Relaxed surfaces of AlSb2 (Cmc21)

Miller indices refer to the conventional cell with roughly a = 4.3 Å, b = 28.3 Å, c = 6.2 Å. A slab's termination, or an adsorbate's site, needn't be the most stable one. Unless it was free, the lattice is the bulk crystal's, which may come from another functional.

A (010) slab (4 Al and 8 Sb atoms), relaxed in r2SCAN+rVV10:
12
Lattice="4.3024 0 0 0 6.011 0 0 0 25.8845" pbc="T T F"
Sb 2.151 1.275 7.168
Sb 0 3.18 7.161
Al 2.151 0.083 9.548
Sb 0 4.519 9.68
Sb 2.151 1.473 11.821
Al 0 2.997 11.862
Al 2.151 6.002 14.022
Sb 0 4.478 14.064
Sb 2.151 1.513 16.205
Al 0 3.088 16.336
Sb 2.151 0.174 18.724
Sb 0 4.28 18.717
